Relaxed structures from a DFT study of interstitial H at the 1/2⟨111⟩ screw dislocation in W (Im-3m)

They can include metastable forms and reference structures, such as a clean host or a free molecule. Learned potentials proposed many of the starting structures, and made any amorphous part.

The defect in the dipole's cell (HW693), relaxed in PBEsol with the first 492 atoms held:
694
Lattice="27.0911 -24.573 1.3645 27.0911 24.573 -1.3645 0 0 8.1959" pbc="T T T"
W 27.739 21.22 -1.048
W 14.846 12.286 -0.56
W 38.057 12.286 -0.622
W 18.725 10.058 -0.394
W 34.188 10.056 -0.444
W 18.725 14.513 -0.394
W 34.188 14.516 -0.444
W 18.73 5.598 -0.292
W 22.596 7.825 -0.271
W 30.321 7.82 -0.297
W 26.46 10.053 -0.285
W 22.595 12.285 -0.315
W 30.324 12.285 -0.341
W 26.46 14.517 -0.285
W 22.596 16.746 -0.27
W 30.321 16.75 -0.297
W 26.457 5.587 -0.202
W 26.457 18.983 -0.201
W 30.312 21.222 -0.164
W 18.73 1.13 -0.056
W 9.648 3.382 -0.082
W 22.593 3.359 -0.137
W 26.447 1.117 -0.048
W 26.448 23.455 -0.047
W 9.663 7.834 0.073
W 18.719 -3.354 0.215
W 14.889 -1.138 0.218
W 13.558 5.616 0.33
W 13.552 10.061 0.293
W 4.501 -1.111 0.377
W 36.767 14.515 0.355
W 14.84 -5.6 0.491
W 8.349 1.134 0.536
W 17.436 7.83 0.506
W 17.432 12.285 0.46
W 32.9 12.285 0.502
W 32.897 16.749 0.546
W 38.052 -10.062 0.614
W 4.494 3.365 0.618
W 21.306 10.056 0.584
W 29.036 10.053 0.603
W 25.172 12.285 0.616
W 21.306 14.514 0.584
W 29.035 14.518 0.603
W 13.577 1.143 0.677
W 17.444 3.369 0.681
W 21.307 5.595 0.679
W 29.031 5.586 0.688
W 25.172 7.822 0.658
W 25.172 16.748 0.659
W 29.031 18.985 0.689
W 10.966 -7.831 0.756
W 10.956 -3.378 0.835
W 25.167 3.355 0.781
W 25.166 21.217 0.783
W 21.302 1.125 0.865
W 29.02 1.113 0.852
W 8.365 5.604 0.854
W 7.092 -5.594 1.009
W 29.011 -3.359 1.044
W 17.446 -1.116 1.026
W 25.157 -1.118 0.955
W 25.147 -18.984 1.107
W 25.147 -5.588 1.108
W 21.292 -3.351 1.072
W 12.257 3.415 1.137
W 12.257 7.837 1.137
W 32.874 -18.973 1.198
W 29.008 -16.746 1.177
W 25.144 -14.517 1.191
W 21.28 -12.286 1.248
W 29.009 -12.286 1.222
W 25.144 -10.054 1.192
W 21.283 -7.821 1.204
W 29.009 -7.825 1.177
W 7.067 -1.116 1.246
W 32.879 -14.514 1.3
W 32.879 -10.059 1.301
W 17.422 -5.593 1.263
W 16.141 10.059 1.327
W 35.477 12.286 1.317
W 16.141 14.512 1.328
W 17.416 -10.056 1.35
W 13.556 -3.378 1.437
W 3.211 1.126 1.408
W 16.149 5.603 1.419
W 35.476 16.746 1.351
W 13.547 -12.287 1.528
W 36.758 -12.287 1.467
W 13.547 -7.831 1.515
W 20.017 7.828 1.501
W 23.884 10.054 1.53
W 31.611 10.053 1.461
W 20.015 12.285 1.454
W 27.748 12.285 1.518
W 23.884 14.516 1.531
W 31.611 14.518 1.461
W 10.935 1.141 1.594
W 7.069 3.37 1.591
W 23.882 5.591 1.617
W 27.747 7.82 1.56
W 27.747 16.75 1.561
W 23.882 18.98 1.618
W 31.605 18.983 1.552
W 16.163 1.133 1.737
W 20.019 3.365 1.655
W 27.739 3.351 1.683
W 27.739 21.22 1.684
W 9.673 -5.6 1.781
W 23.876 1.121 1.778
W 27.728 -23.452 1.859
W 20.012 -1.111 1.896
W 27.729 -1.121 1.861
W 10.956 5.617 1.943
W 27.721 -18.98 2.021
W 27.722 -5.591 2.021
W 23.865 -3.352 1.955
W 23.857 -16.751 2.078
W 31.587 -16.744 2.137
W 27.72 -14.516 2.108
W 23.856 -12.286 2.12
W 27.72 -10.055 2.108
W 23.857 -7.821 2.079
W 31.587 -7.828 2.138
W 19.999 -5.588 2.088
W 5.793 -3.355 2.058
W 16.145 -3.365 2.138
W 9.624 -1.138 2.056
W 38.057 12.286 2.11
W 19.993 -14.518 2.177
W 31.589 -12.286 2.185
W 19.993 -10.054 2.177
W 1.929 -1.114 2.218
W 14.85 7.834 2.201
W 14.846 12.286 2.172
W 35.463 -14.513 2.311
W 16.127 -12.286 2.321
W 35.463 -10.06 2.311
W 16.128 -7.826 2.288
W 5.783 1.13 2.329
W 52.247 1.117 2.321
W 18.725 10.058 2.338
W 34.188 10.056 2.288
W 18.725 14.513 2.338
W 34.188 14.516 2.288
W 14.865 3.382 2.354
W 18.73 5.598 2.44
W 30.321 7.82 2.435
W 26.46 10.053 2.447
W 22.595 12.285 2.417
W 30.324 12.285 2.391
W 26.46 14.517 2.447
W 30.321 16.75 2.435
W 39.348 -12.287 2.501
W 12.256 -10.059 2.502
W 12.257 -5.603 2.502
W 12.258 -1.144 2.499
W 26.457 5.587 2.53
W 22.596 7.825 2.461
W 22.596 16.746 2.462
W 26.457 18.983 2.531
W 9.648 3.382 2.65
W 22.593 3.359 2.595
W 30.312 21.222 2.568
W 18.73 1.13 2.676
W 26.447 1.117 2.684
W 26.448 23.455 2.685
W 22.584 -1.114 2.787
W 9.663 7.834 2.805
W 26.437 -21.217 2.856
W 8.368 -3.366 2.867
W 18.719 -3.354 2.947
W 26.438 -3.355 2.857
W 30.297 -18.976 2.959
W 26.432 -16.749 2.979
W 22.568 -14.518 3.035
W 26.432 -12.285 3.023
W 22.568 -10.053 3.035
W 26.432 -7.823 2.98
W 22.573 -5.587 2.95
W 30.297 -5.596 2.959
W 14.889 -1.138 2.95
W 13.552 10.061 3.025
W 34.168 -16.743 3.132
W 30.298 -14.515 3.054
W 18.704 -12.286 3.137
W 30.298 -10.057 3.055
W 18.707 -7.823 3.093
W 4.501 -1.111 3.109
W 13.558 5.616 3.062
W 36.767 14.515 3.087
W 34.172 -12.286 3.178
W 14.84 -5.6 3.223
W 17.436 7.83 3.238
W 17.432 12.285 3.192
W 32.9 12.285 3.234
W 38.052 -14.512 3.345
W 14.837 -10.058 3.283
W 38.052 -10.062 3.346
W 8.349 1.134 3.268
W 21.306 10.056 3.316
W 29.036 10.053 3.335
W 25.172 12.285 3.348
W 21.306 14.514 3.316
W 29.035 14.518 3.335
W 32.897 16.749 3.278
W 13.577 1.143 3.409
W 4.494 3.365 3.35
W 17.444 3.369 3.413
W 21.307 5.595 3.411
W 29.031 5.586 3.42
W 25.172 7.822 3.39
W 25.172 16.748 3.391
W 29.031 18.985 3.421
W 10.966 -7.831 3.488
W 25.167 3.355 3.513
W 25.166 21.217 3.515
W 10.956 -3.378 3.567
W 21.302 1.125 3.597
W 29.02 1.113 3.584
W 8.365 5.604 3.586
W 7.092 -5.594 3.741
W 25.157 -1.118 3.687
W 29.011 -21.213 3.774
W 25.147 -18.984 3.839
W 25.147 -5.588 3.84
W 21.292 -3.351 3.804
W 29.011 -3.359 3.776
W 17.446 -1.116 3.758
W 32.874 -18.973 3.93
W 29.008 -16.746 3.909
W 25.144 -14.517 3.923
W 25.144 -10.054 3.924
W 21.283 -7.821 3.936
W 29.009 -7.825 3.909
W 12.257 3.415 3.869
W 12.257 7.837 3.869
W 32.879 -14.514 4.032
W 21.28 -12.286 3.98
W 29.009 -12.286 3.954
W 32.879 -10.059 4.033
W 17.422 -5.593 3.995
W 7.067 -1.116 3.978
W 35.477 12.286 4.049
W 17.416 -10.056 4.082
W 3.211 1.126 4.14
W 16.141 10.059 4.059
W 16.141 14.512 4.06
W 35.476 16.746 4.083
W 36.758 -12.287 4.199
W 13.547 -7.831 4.247
W 13.556 -3.378 4.169
W 16.149 5.603 4.151
W 20.017 7.828 4.233
W 31.611 10.053 4.193
W 20.015 12.285 4.186
W 31.611 14.518 4.193
W 13.547 -12.287 4.26
W 10.935 1.141 4.326
W 7.069 3.37 4.323
W 23.882 5.591 4.349
W 27.747 7.82 4.292
W 23.884 10.054 4.262
W 27.748 12.285 4.25
W 23.884 14.516 4.263
W 27.747 16.75 4.293
W 31.605 18.983 4.283
W 20.019 3.365 4.387
W 27.739 3.351 4.415
W 23.882 18.98 4.35
W 27.739 21.22 4.416
W 9.673 -5.6 4.513
W 16.163 1.133 4.469
W 23.876 1.121 4.51
W 27.728 -23.452 4.591
W 20.012 -1.111 4.628
W 27.729 -1.121 4.593
W 23.865 -3.352 4.687
W 10.956 5.617 4.675
W 27.721 -18.98 4.753
W 23.857 -16.751 4.81
W 27.72 -14.516 4.84
W 27.72 -10.055 4.84
W 23.857 -7.821 4.811
W 19.999 -5.588 4.82
W 27.722 -5.591 4.753
W 5.793 -3.355 4.79
W 9.624 -1.138 4.788
W 38.057 12.286 4.842
W 31.587 -16.744 4.869
W 19.993 -14.518 4.909
W 23.856 -12.286 4.852
W 31.589 -12.286 4.917
W 19.993 -10.054 4.909
W 31.587 -7.828 4.87
W 16.145 -3.365 4.87
W 14.85 7.834 4.933
W 14.846 12.286 4.904
W 35.463 -14.513 5.043
W 35.463 -10.06 5.043
W 16.128 -7.827 5.02
W 1.929 -1.114 4.95
W 34.188 10.056 5.02
W 34.188 14.516 5.02
W 16.127 -12.286 5.053
W 5.783 1.13 5.061
W 52.247 1.117 5.053
W 14.865 3.382 5.086
W 18.725 10.058 5.07
W 22.595 12.285 5.149
W 30.324 12.285 5.123
W 18.725 14.513 5.07
W 39.348 -12.287 5.233
W 12.256 -10.059 5.234
W 12.257 -5.603 5.234
W 12.258 -1.144 5.231
W 18.73 5.598 5.172
W 22.596 7.825 5.193
W 30.321 7.82 5.167
W 26.46 10.053 5.179
W 26.46 14.517 5.179
W 22.596 16.746 5.194
W 30.321 16.75 5.167
W 22.593 3.359 5.327
W 26.457 5.587 5.262
W 26.457 18.983 5.263
W 30.312 21.222 5.3
W 18.73 1.13 5.408
W 26.447 1.117 5.416
W 9.648 3.382 5.382
W 26.448 23.455 5.417
W 22.584 -1.114 5.519
W 9.663 7.834 5.537
W 26.437 -21.217 5.588
W 8.368 -3.366 5.599
W 26.438 -3.355 5.589
W 30.297 -18.976 5.691
W 26.432 -16.749 5.711
W 26.432 -7.823 5.712
W 22.573 -5.587 5.682
W 30.297 -5.596 5.691
W 18.719 -3.354 5.679
W 14.889 -1.138 5.682
W 22.568 -14.518 5.767
W 30.298 -14.515 5.786
W 26.432 -12.285 5.755
W 22.568 -10.053 5.767
W 30.298 -10.057 5.786
W 18.707 -7.823 5.825
W 4.501 -1.111 5.841
W 13.558 5.616 5.794
W 13.552 10.061 5.757
W 36.767 14.515 5.819
W 34.168 -16.743 5.864
W 18.704 -12.286 5.869
W 34.172 -12.286 5.91
W 17.432 12.285 5.924
W 14.837 -10.058 6.015
W 14.84 -5.6 5.955
W 8.349 1.134 6
W 17.436 7.83 5.97
W 21.306 10.056 6.048
W 32.9 12.285 5.966
W 21.306 14.514 6.048
W 32.897 16.749 6.01
W 38.052 -14.512 6.077
W 38.052 -10.062 6.078
W 13.577 1.143 6.141
W 4.494 3.365 6.082
W 17.444 3.369 6.145
W 21.307 5.595 6.143
W 25.172 7.822 6.122
W 29.036 10.053 6.067
W 25.172 12.285 6.08
W 29.035 14.518 6.067
W 25.172 16.748 6.123
W 10.966 -7.831 6.22
W 25.167 3.355 6.245
W 29.031 5.586 6.152
W 29.031 18.985 6.153
W 25.166 21.217 6.247
W 10.956 -3.378 6.299
W 21.302 1.125 6.329
W 29.02 1.113 6.316
W 8.365 5.604 6.318
W 25.157 -1.118 6.419
W 29.011 -21.213 6.506
W 7.092 -5.594 6.473
W 21.292 -3.351 6.536
W 29.011 -3.359 6.508
W 17.446 -1.116 6.49
W 25.147 -18.984 6.571
W 29.008 -16.746 6.641
W 29.009 -7.825 6.641
W 25.147 -5.588 6.572
W 12.257 3.415 6.601
W 12.257 7.837 6.601
W 32.874 -18.973 6.662
W 25.144 -14.517 6.655
W 21.28 -12.286 6.712
W 29.009 -12.286 6.686
W 25.144 -10.054 6.655
W 21.283 -7.821 6.668
W 17.422 -5.593 6.727
W 7.067 -1.116 6.71
W 32.879 -14.514 6.764
W 17.416 -10.056 6.814
W 32.879 -10.059 6.765
W 16.141 10.059 6.791
W 35.477 12.286 6.781
W 16.141 14.512 6.792
W 35.476 16.746 6.815
W 36.758 -12.287 6.931
W 13.556 -3.378 6.901
W 3.211 1.126 6.872
W 16.149 5.603 6.883
W 31.611 10.053 6.925
W 20.015 12.285 6.918
W 31.611 14.518 6.926
W 13.547 -12.287 6.992
W 13.547 -7.831 6.979
W 20.017 7.828 6.965
W 27.747 7.82 7.024
W 23.884 10.054 6.994
W 27.748 12.285 6.982
W 23.884 14.516 6.995
W 27.747 16.75 7.025
W 31.605 18.983 7.016
W 10.935 1.141 7.058
W 7.069 3.37 7.055
W 20.019 3.365 7.119
W 27.739 3.351 7.147
W 23.882 5.591 7.081
W 23.882 18.98 7.082
W 9.673 -5.6 7.245
W 16.163 1.133 7.201
W 23.876 1.121 7.242
W 27.728 -23.452 7.323
W 27.729 -1.121 7.325
W 23.865 -3.352 7.419
W 20.012 -1.111 7.36
W 10.956 5.617 7.407
W 27.721 -18.98 7.485
W 23.857 -16.751 7.542
W 23.857 -7.821 7.543
W 27.722 -5.591 7.485
W 5.793 -3.355 7.522
W 9.624 -1.138 7.52
W 31.587 -16.744 7.601
W 19.993 -14.518 7.641
W 27.72 -14.516 7.572
W 23.856 -12.286 7.584
W 31.589 -12.286 7.649
W 19.993 -10.054 7.641
W 27.72 -10.055 7.572
W 31.587 -7.828 7.602
W 19.999 -5.588 7.552
W 16.145 -3.365 7.602
W 1.929 -1.114 7.682
W 14.85 7.834 7.665
W 35.463 -14.513 7.775
W 16.127 -12.286 7.785
W 35.463 -10.06 7.775
W 16.128 -7.827 7.752
W 5.783 1.13 7.793
W 52.247 1.117 7.785
W 14.865 3.382 7.819
W 39.348 -12.287 7.966
W 12.256 -10.059 7.966
W 12.257 -5.603 7.966
W 12.258 -1.144 7.963
W 26.437 -21.217 8.32
W 8.368 -3.366 8.331
W 26.438 -3.355 8.321
W 22.584 -1.114 8.251
W 30.297 -18.976 8.423
W 26.432 -16.749 8.443
W 26.432 -7.823 8.444
W 22.573 -5.587 8.414
W 30.297 -5.596 8.423
W 22.568 -14.518 8.499
W 30.298 -14.515 8.518
W 26.432 -12.285 8.487
W 22.568 -10.053 8.499
W 30.298 -10.057 8.519
W 34.168 -16.743 8.596
W 18.704 -12.286 8.601
W 34.172 -12.286 8.642
W 18.707 -7.823 8.557
W 14.837 -10.058 8.748
W 38.052 -14.512 8.809
W 29.011 -21.213 9.238
W 30.31 3.351 -0.163
W 44.514 5.593 -0.113
W 40.649 3.372 0.078
W 34.159 -3.371 0.235
W 40.638 7.828 0.152
W 47.113 -3.368 0.283
W 38.03 -1.161 0.289
W 43.268 -1.135 0.352
W 50.969 -1.122 0.409
W 36.76 5.602 0.429
W 36.767 10.057 0.358
W 47.111 1.11 0.518
W 32.896 7.823 0.549
W 38.046 -5.617 0.579
W 36.688 1.137 0.693
W 32.879 3.354 0.698
W 43.244 3.36 0.741
W 47.092 5.59 0.715
W 21.308 18.975 0.678
W 41.941 -7.834 0.834
W 43.219 7.824 0.92
W 41.957 -3.378 0.991
W 32.872 -1.132 0.97
W 45.822 -5.602 1.07
W 39.348 10.058 1.139
W 21.283 -16.751 1.201
W 32.874 -5.599 1.202
W 49.686 -3.361 1.226
W 39.347 5.599 1.15
W 17.416 -14.517 1.35
W 36.739 -3.383 1.297
W 45.829 -1.134 1.296
W 39.235 1.144 1.344
W 36.754 -7.835 1.44
W 49.678 1.113 1.416
W 35.476 7.827 1.356
W 41.993 1.13 1.52
W 35.45 3.368 1.513
W 20.018 16.742 1.501
W 45.816 3.353 1.566
W 31.603 5.588 1.554
W 40.643 -10.062 1.658
W 40.648 -5.614 1.694
W 31.589 1.11 1.747
W 44.526 -7.832 1.869
W 35.438 -1.137 1.92
W 41.931 5.594 1.853
W 41.928 10.057 1.919
W 23.867 -21.22 1.952
W 31.584 -3.366 1.987
W 44.537 -3.372 2.042
W 40.679 -1.123 2.079
W 38.058 7.83 2.131
W 35.455 -5.605 2.225
W 48.397 -1.129 2.224
W 38.028 3.387 2.243
W 44.548 1.113 2.363
W 48.386 3.351 2.43
W 34.179 5.594 2.384
W 39.347 -7.837 2.502
W 39.348 -3.411 2.498
W 34.153 1.115 2.618
W 30.31 3.351 2.569
W 44.514 5.592 2.618
W 43.239 -5.604 2.783
W 30.301 -1.126 2.776
W 40.643 3.37 2.81
W 22.574 -18.985 2.947
W 40.638 7.828 2.884
W 34.16 -3.371 2.967
W 47.112 -3.369 3.015
W 38.029 -1.163 3.021
W 18.707 -16.75 3.089
W 34.168 -7.831 3.135
W 43.264 -1.137 3.082
W 50.969 -1.122 3.141
W 36.768 10.057 3.09
W 47.109 1.109 3.249
W 36.759 5.604 3.163
W 38.047 -5.615 3.31
W 32.896 7.824 3.281
W 36.705 1.139 3.427
W 32.881 3.354 3.43
W 47.092 5.59 3.447
W 21.308 18.974 3.41
W 43.242 3.361 3.474
W 41.941 -7.834 3.566
W 41.957 -3.38 3.721
W 32.872 -1.132 3.702
W 43.218 7.824 3.652
W 45.822 -5.602 3.802
W 21.283 -16.75 3.933
W 32.874 -5.599 3.935
W 39.348 5.601 3.883
W 39.348 10.058 3.871
W 36.739 -3.386 4.031
W 49.685 -3.361 3.958
W 45.829 -1.135 4.027
W 39.296 1.137 4.021
W 17.416 -14.517 4.081
W 49.678 1.113 4.148
W 35.476 7.827 4.089
W 36.754 -7.835 4.172
W 41.991 1.125 4.237
W 35.452 3.367 4.245
W 20.018 16.742 4.233
W 45.816 3.354 4.297
W 31.604 5.588 4.287
W 40.643 -10.062 4.39
W 40.648 -5.615 4.427
W 31.589 1.11 4.479
W 44.526 -7.832 4.601
W 41.932 5.596 4.584
W 23.867 -21.22 4.684
W 31.584 -3.366 4.719
W 35.441 -1.137 4.651
W 41.928 10.056 4.651
W 44.537 -3.373 4.773
W 40.683 -1.126 4.794
W 38.059 7.829 4.863
W 35.456 -5.604 4.956
W 48.397 -1.128 4.956
W 38.035 3.379 4.971
W 44.553 1.112 5.09
W 34.18 5.593 5.116
W 39.347 -7.838 5.234
W 39.347 -3.411 5.23
W 48.386 3.351 5.162
W 34.153 1.115 5.35
W 30.31 3.351 5.301
W 44.516 5.595 5.35
W 43.239 -5.605 5.514
W 30.301 -1.127 5.508
W 40.65 3.369 5.542
W 40.638 7.829 5.616
W 22.574 -18.985 5.679
W 34.159 -3.371 5.699
W 47.113 -3.369 5.747
W 18.707 -16.749 5.82
W 38.036 -1.159 5.755
W 43.27 -1.143 5.812
W 36.767 10.057 5.822
W 34.168 -7.831 5.867
W 50.969 -1.122 5.873
W 36.761 5.601 5.895
W 38.046 -5.616 6.043
W 47.109 1.109 5.982
W 32.896 7.823 6.013
W 21.308 18.974 6.142
W 36.704 1.139 6.159
W 32.881 3.354 6.162
W 43.251 3.37 6.205
W 47.093 5.591 6.179
W 41.941 -7.835 6.298
W 32.873 -1.132 6.434
W 43.219 7.825 6.384
W 45.822 -5.602 6.534
W 41.956 -3.38 6.452
W 39.348 5.598 6.614
W 39.348 10.058 6.603
W 21.283 -16.75 6.665
W 32.874 -5.599 6.666
W 49.686 -3.361 6.69
W 39.295 1.147 6.724
W 17.416 -14.517 6.813
W 36.739 -3.384 6.761
W 45.829 -1.134 6.759
W 35.476 7.827 6.82
W 36.754 -7.834 6.904
W 42.049 1.127 6.923
W 49.679 1.114 6.88
W 35.451 3.366 6.976
W 45.819 3.355 7.029
W 31.604 5.588 7.018
W 20.018 16.742 6.965
W 40.643 -10.062 7.122
W 40.648 -5.615 7.159
W 31.589 1.11 7.21
W 44.526 -7.832 7.333
W 41.931 5.596 7.317
W 23.867 -21.22 7.416
W 35.44 -1.138 7.382
W 41.928 10.057 7.383
W 31.584 -3.366 7.451
W 44.538 -3.373 7.506
W 40.69 -1.147 7.526
W 38.058 7.829 7.594
W 35.455 -5.604 7.689
W 48.398 -1.129 7.688
W 38.034 3.377 7.705
W 44.556 1.113 7.83
W 34.179 5.594 7.848
W 48.387 3.351 7.894
W 39.347 -7.838 7.966
W 39.344 -3.413 7.961
H 40.588 0.773 8.146
W 34.15 1.115 8.082
W 43.239 -5.603 8.246
W 30.302 -1.127 8.24
W 22.574 -18.985 8.411
W 18.707 -16.75 8.553
W 34.168 -7.831 8.599
